Relaxed point defects in Hf6Pd16Ga7 (Fm-3m)

Each is one defect in a periodic cell, named by the atoms that it adds and removes. Nearby atoms may have rearranged, and its site needn't be the most stable one. Unless it was free, the lattice is the bulk crystal's, which may come from another functional.

One interstitial C atom (CGa14Hf12Pd32), relaxed in r2SCAN with the lattice free:
59
Lattice="-6.143 0 6.143 6.143 0 6.143 0 12.2735 0" pbc="T T T"
Hf 0.002 2.477 0.017
Ga 0.002 6.113 0.017
Hf 0.002 9.75 0.017
Pd -1.438 4.672 1.458
Pd 1.443 4.672 1.458
Pd -1.438 7.555 1.458
Pd 1.443 7.555 1.458
Pd -1.965 1.945 1.985
Pd 1.97 1.945 1.985
Pd -1.965 10.281 1.985
Pd 1.97 10.281 1.985
Hf 0.002 12.25 2.519
Ga 0.002 3.066 3.091
Ga -3.069 6.113 3.089
Ga 3.074 6.113 3.089
Ga 0.002 9.161 3.091
Ga -3.069 12.25 3.089
Ga 3.074 12.25 3.089
Hf 0.002 6.113 3.812
Pd -4.173 1.945 4.193
Pd 4.178 1.945 4.193
Pd -2 4.115 4.158
Pd 2.005 4.115 4.158
Pd -2 8.112 4.158
Pd 2.005 8.112 4.158
Pd -4.173 10.281 4.193
Pd 4.178 10.281 4.193
Pd -1.443 1.416 4.715
Pd 1.448 1.416 4.715
Pd -4.7 4.672 4.72
Pd 4.705 4.672 4.72
Pd -4.7 7.555 4.72
Pd 4.705 7.555 4.72
Pd -1.443 10.811 4.715
Pd 1.448 10.811 4.715
Ga -3.067 3.066 6.16
Ga 3.071 3.066 6.16
Hf 0.002 3.765 6.16
Hf -2.346 6.113 6.16
C 0.002 6.113 6.16
Hf 2.351 6.113 6.16
Hf 0.002 8.462 6.16
Ga -3.067 9.161 6.16
Ga 3.071 9.161 6.16
Hf -3.639 12.25 6.16
Ga 0.002 12.25 6.16
Hf 3.644 12.25 6.16
Pd -1.443 1.416 7.606
Pd 1.448 1.416 7.606
Pd -1.443 10.811 7.606
Pd 1.448 10.811 7.606
Pd -2 4.115 8.163
Pd 2.005 4.115 8.163
Pd -2 8.112 8.163
Pd 2.005 8.112 8.163
Hf 0.002 6.113 8.508
Ga 0.002 3.066 9.229
Ga 0.002 9.161 9.229
Hf 0.002 12.25 9.802
